Relaxed point defects in K2Ge2O3 (I213)

Each is one defect in a periodic cell, named by the atoms that it adds and removes. Nearby atoms may have rearranged, and its site needn't be the most stable one. Unless it was free, the lattice is the bulk crystal's, which may come from another functional.

One Ge vacancy (Ge15K16O24, charge -2), loosely relaxed in r2SCAN:
55
Lattice="-8.0119 -8.0119 0 -8.0119 0 -8.0119 0 -8.0119 -8.0119" pbc="T T T"
K -14.332 -14.33 -14.337
K -10.011 -9.969 -14.02
O -8.255 -8.07 -13.676
Ge -8.144 -11.973 -12.12
O -12.01 -10.035 -12.099
O -10.035 -12.106 -12.012
Ge -12.111 -8.142 -11.974
O -5.994 -7.986 -11.965
Ge -11.904 -11.905 -11.896
Ge -7.927 -8.22 -11.949
Ge -4.163 -8.162 -11.88
O -7.955 -10.163 -11.805
O -11.816 -7.947 -10.165
K -9.934 -6.01 -10.065
K -6.044 -5.978 -10.086
K -9.964 -14.015 -10.002
O -12.088 -12.007 -10.027
K -14.014 -10.004 -9.967
K -9.982 -9.979 -9.979
O -3.923 -8.037 -10
K -6.014 -10.068 -9.94
O -8.052 -13.647 -8.27
Ge -11.938 -7.924 -8.222
Ge -11.883 -4.161 -8.161
Ge -11.974 -12.125 -8.138
O -13.661 -8.267 -8.057
Ge -4.119 -7.871 -8.139
O -5.982 -8.03 -7.989
O -11.958 -5.994 -7.984
O -7.964 -5.967 -8.038
O -3.982 -6.01 -7.99
O -10.001 -3.919 -8.036
Ge -8.222 -11.928 -7.913
O -10.167 -11.807 -7.938
Ge -7.862 -7.852 -7.867
Ge -8.138 -4.107 -7.862
K -1.862 -6.079 -6.169
K -6.166 -1.875 -6.077
O -7.983 -11.968 -5.985
K -5.976 -10.079 -6.048
K -10.07 -9.932 -6.005
O -8.036 -7.985 -5.985
K -10.08 -6.048 -5.979
K -5.95 -5.948 -5.958
O -7.995 -3.992 -6.001
Ge -8.159 -11.876 -4.156
Ge -7.857 -8.131 -4.122
O -5.994 -7.988 -4.008
O -2.026 -4.047 -4.023
O -4.03 -2.029 -4.049
O -8.039 -9.992 -3.917
Ge -3.898 -3.901 -3.895
O -4.044 -4.025 -2.025
K -2 -1.998 -1.998
K -6.073 -6.171 -1.875

One interstitial O atom (Ge16K16O25, charge -2), loosely relaxed in r2SCAN:
57
Lattice="-8.0119 -8.0119 0 -8.0119 0 -8.0119 0 -8.0119 -8.0119" pbc="T T T"
Ge -15.893 -15.894 -15.878
K -14.017 -14.02 -13.965
K -10.042 -9.958 -14.042
O -8.049 -7.996 -14.032
O -5.644 -7.912 -12.176
Ge -8.141 -11.853 -12.145
O -12.088 -10.013 -12.075
Ge -8.115 -8.087 -12.111
O -10.02 -12.033 -12.035
O -7.958 -10.007 -11.991
Ge -11.924 -8.091 -11.954
O -10.018 -8.059 -12.029
Ge -11.898 -11.86 -11.913
K -6.025 -6.078 -10.165
K -9.988 -14.045 -10.075
K -14.075 -9.952 -10.093
K -5.986 -9.922 -10.113
K -9.949 -6.084 -10.061
O -12.085 -12.034 -10.044
K -9.995 -9.957 -10.021
O -11.994 -8.002 -10.035
O -3.869 -8.044 -9.947
Ge -11.906 -12.142 -8.178
Ge -12.154 -7.884 -8.186
O -8.016 -14.021 -8.097
O -10.021 -11.985 -8.067
Ge -4.134 -7.869 -8.119
O -7.973 -5.981 -8.078
Ge -11.878 -4.143 -8.143
O -6.016 -8.067 -8.033
O -14.024 -8.049 -8.023
O -12.011 -6.011 -7.965
O -4.048 -5.986 -7.969
O -10.003 -3.969 -7.991
Ge -8.148 -12.155 -7.908
Ge -7.892 -7.864 -7.932
Ge -8.122 -4.123 -7.869
K -10.064 -10.018 -6.095
O -8.152 -8.05 -6.104
O -7.998 -12.029 -6.046
K -6.032 -9.927 -5.953
K -2.074 -6.092 -5.995
K -10.044 -6.035 -5.982
O -7.948 -4.022 -6.002
K -5.958 -1.933 -5.954
K -5.998 -6.075 -5.889
Ge -8.169 -11.917 -4.167
Ge -8.115 -8.145 -4.155
O -8.132 -10.071 -3.995
O -2.009 -4.182 -4.024
O -3.856 -2.041 -4.041
O -6.376 -7.908 -3.88
Ge -3.856 -3.887 -3.871
Ge -3.905 -0.115 -3.884
K -6.014 -6.004 -2.086
O -4.023 -4.004 -1.992
K -1.949 -1.997 -1.95

One interstitial K atom (Ge16K17O24, charge +1), loosely relaxed in r2SCAN:
57
Lattice="-8.0119 -8.0119 0 -8.0119 0 -8.0119 0 -8.0119 -8.0119" pbc="T T T"
Ge -15.875 -15.868 -15.801
K -13.978 -13.923 -14.012
K -10.038 -9.929 -13.99
O -8.075 -7.828 -13.887
O -5.687 -8.071 -12.35
Ge -8.136 -11.878 -12.084
O -12.202 -10.045 -12.069
Ge -7.492 -8.196 -12.095
O -10.024 -11.913 -12.02
O -7.863 -10.022 -11.981
K -10.008 -6.933 -12.016
Ge -11.91 -11.894 -11.939
K -9.995 -14.054 -10.136
O -12.147 -12.005 -10.094
O -11.955 -7.847 -10.147
K -6.026 -6.01 -10.098
K -10.001 -9.931 -10.043
O -3.99 -8.075 -10.019
K -14.203 -10.131 -9.936
K -5.949 -10.088 -9.948
K -9.923 -5.857 -9.526
Ge -11.901 -12.102 -8.27
O -9.988 -11.955 -8.245
Ge -12.172 -7.865 -8.231
Ge -4.162 -7.843 -8.166
O -7.993 -14.008 -8.121
O -4.116 -5.952 -8.089
Ge -8.118 -12.122 -7.983
O -14.026 -8.062 -8.015
O -6.019 -8.089 -8.021
Ge -11.909 -4.117 -8.035
Ge -7.869 -7.837 -7.858
O -12.03 -6.005 -7.907
O -7.896 -5.944 -7.934
O -10.037 -3.94 -7.778
Ge -8.126 -4.085 -7.739
K -2.09 -5.861 -6.494
K -10.077 -10.016 -6.157
O -8.091 -11.991 -6.106
K -6.073 -10.083 -6.09
K -5.831 -2.128 -6.094
O -8.039 -8.077 -6.005
K -10.033 -6.044 -5.888
K -5.99 -6.014 -5.92
O -7.887 -4.009 -5.912
Ge -8.173 -11.952 -4.22
Ge -8.114 -8.237 -4.132
O -8.176 -10.11 -3.974
O -2 -4.314 -4.001
O -3.844 -2.103 -4.034
Ge -4.507 -8.213 -3.934
Ge -3.895 -0.227 -3.879
Ge -3.837 -3.943 -3.786
O -6.314 -8.046 -3.709
K -6.048 -5.917 -2.021
O -3.924 -3.976 -1.9
K -1.942 -1.998 -1.851

One interstitial Ge atom (Ge17K16O24, charge +2), loosely relaxed in r2SCAN:
57
Lattice="-8.0119 -8.0119 0 -8.0119 0 -8.0119 0 -8.0119 -8.0119" pbc="T T T"
K -9.917 -9.956 -14.106
K -13.934 -13.929 -13.93
O -8.037 -7.763 -13.867
O -9.84 -12.126 -12.179
Ge -11.62 -12.113 -12.051
O -12.005 -10.151 -12.057
O -7.913 -10.025 -12.098
Ge -7.816 -8.135 -12.054
O -5.965 -7.901 -11.992
Ge -12.086 -8.143 -11.935
Ge -4.124 -8.148 -11.897
Ge -12.851 -10.321 -10.321
O -11.693 -11.846 -10.105
K -9.929 -6.095 -10.072
K -9.841 -14.034 -10.007
K -9.598 -10.038 -9.954
K -6.014 -10.05 -9.968
O -11.981 -8.573 -10.013
O -3.909 -7.909 -10.044
K -6.011 -5.884 -10.047
K -15.508 -9.718 -9.608
Ge -4.089 -7.823 -8.182
O -11.933 -6.208 -8.179
Ge -11.901 -4.309 -8.155
Ge -11.789 -12.119 -8.094
Ge -12.273 -8.01 -8.054
O -8.001 -6.067 -8.097
O -7.884 -13.836 -7.999
O -14.134 -8.021 -8.034
O -5.937 -8.027 -8.037
O -3.962 -5.937 -8.02
O -10.052 -4.049 -7.971
O -9.982 -11.92 -7.862
Ge -7.803 -7.916 -7.919
Ge -8.16 -4.23 -7.903
Ge -8.095 -12.01 -7.75
Ge -7.972 -15.652 -7.69
K -5.953 -10.059 -6.095
O -7.951 -8.012 -6.052
K -9.985 -6.166 -6.072
O -7.844 -4.048 -6.067
K -5.953 -2.018 -6.065
K -10.089 -9.908 -5.996
K -5.92 -5.981 -6.033
O -7.924 -12.006 -5.9
K -2.053 -5.942 -5.891
Ge -7.826 -8.073 -4.217
Ge -7.96 -3.885 -4.224
Ge -8.164 -11.767 -4.072
O -8.224 -9.88 -4.03
O -5.887 -8.051 -4.049
O -4.085 -2.033 -3.999
O -2.013 -4.033 -3.94
Ge -3.887 -3.902 -3.864
K -6.084 -5.978 -2.055
O -4.096 -4.057 -1.993
K -2.319 -2.033 -1.931

K in place of one Ge atom (Ge15K17O24, charge -1), loosely relaxed in r2SCAN:
56
Lattice="-8.0119 -8.0119 0 -8.0119 0 -8.0119 0 -8.0119 -8.0119" pbc="T T T"
K -14.209 -14.212 -14.213
K -10.067 -10.021 -13.945
O -8.214 -8.093 -13.741
Ge -8.137 -11.949 -12.124
O -12.038 -10.036 -12.07
O -10.032 -12.075 -12.044
Ge -7.916 -8.213 -11.988
O -5.991 -7.976 -11.965
Ge -11.902 -11.906 -11.899
Ge -4.154 -8.154 -11.877
Ge -12.114 -8.14 -11.948
O -7.955 -10.134 -11.814
K -10.012 -13.942 -10.067
O -11.822 -7.952 -10.134
K -6.039 -5.98 -10.069
O -12.056 -12.039 -10.03
K -13.94 -10.069 -10.02
K -9.961 -9.962 -9.961
O -3.902 -8.024 -10
K -9.922 -6.019 -10.044
K -6.017 -10.05 -9.928
O -8.086 -13.724 -8.22
Ge -11.982 -7.924 -8.212
Ge -11.879 -4.161 -8.151
Ge -11.944 -12.128 -8.138
O -13.734 -8.224 -8.094
Ge -4.086 -7.861 -8.136
O -5.95 -8.013 -7.966
O -11.957 -6 -7.976
O -3.944 -6.006 -7.968
O -7.943 -5.941 -8.021
O -9.999 -3.905 -8.02
Ge -8.209 -11.974 -7.911
O -10.133 -11.812 -7.945
Ge -8.133 -4.08 -7.852
Ge -7.83 -7.827 -7.839
O -7.974 -11.965 -5.989
K -5.977 -10.063 -6.048
K -10.047 -9.923 -6.014
O -8.021 -7.965 -5.956
K -10.063 -6.05 -5.981
K -1.923 -6.019 -6.041
O -7.969 -3.96 -5.998
K -6.04 -1.93 -6.022
K -5.939 -5.94 -5.948
Ge -8.147 -11.874 -4.154
Ge -7.847 -8.129 -4.091
O -5.99 -7.967 -3.974
O -2.02 -4.045 -4.02
O -4.025 -2.027 -4.044
O -8.023 -9.993 -3.899
Ge -3.895 -3.901 -3.893
K -2.072 -2.074 -2.072
O -4.038 -4.024 -2.02
K -6.019 -6.044 -1.934
K -0.221 -0.217 -0.231

Ge in place of one K atom (Ge17K15O24, charge +1), relaxed in r2SCAN:
56
Lattice="-8.0119 -8.0119 0 -8.0119 0 -8.0119 0 -8.0119 -8.0119" pbc="T T T"
Ge -15.861 -15.823 -15.919
Ge -14.585 -13.912 -14.19
K -10.104 -9.986 -14.081
O -7.77 -7.501 -13.989
Ge -8.141 -11.805 -12.189
O -8.088 -9.897 -12.164
O -12 -10.055 -12.083
Ge -7.835 -8.066 -12.057
O -9.981 -12.066 -12.017
Ge -11.86 -11.922 -11.87
Ge -12.128 -8.197 -11.89
O -6.013 -8.012 -11.863
Ge -4.139 -8.124 -11.839
K -9.973 -14.072 -10.084
O -11.973 -12.013 -9.977
K -14.031 -10.131 -10.041
K -6.035 -10.053 -9.965
K -9.971 -9.988 -9.991
O -11.981 -8.107 -10.024
O -3.93 -8.025 -9.97
K -10 -6.066 -10.037
K -6.014 -5.948 -10.033
O -14.099 -8.178 -8.163
Ge -12.193 -7.909 -8.175
Ge -11.942 -4.197 -8.152
Ge -11.854 -12.169 -8.13
Ge -4.159 -7.882 -8.119
O -12.023 -6.066 -8.119
O -8.014 -5.995 -8.054
O -7.561 -13.886 -7.959
O -9.934 -12.121 -7.974
O -6.027 -8.057 -8.002
O -4.021 -6.006 -7.955
O -10.074 -3.984 -7.966
Ge -7.891 -7.861 -7.864
Ge -8.202 -4.139 -7.875
Ge -8.123 -12.028 -7.839
K -5.929 -10.099 -6.051
K -10.098 -9.936 -6.029
O -8.085 -7.991 -5.996
K -10.165 -6.055 -5.981
K -5.999 -5.967 -5.979
O -7.967 -3.995 -6.018
K -5.935 -2.012 -6.035
O -7.873 -12.395 -5.926
K -2.186 -6.061 -5.904
Ge -7.845 -8.199 -4.157
O -7.976 -10.091 -4.099
O -5.981 -8.019 -4.066
O -2 -4.048 -4.043
Ge -0.147 -3.92 -4.019
O -3.992 -1.988 -4.042
Ge -3.881 -3.85 -3.867
K -5.951 -5.985 -2.177
O -4.033 -3.971 -2.011
K -1.982 -1.98 -1.951
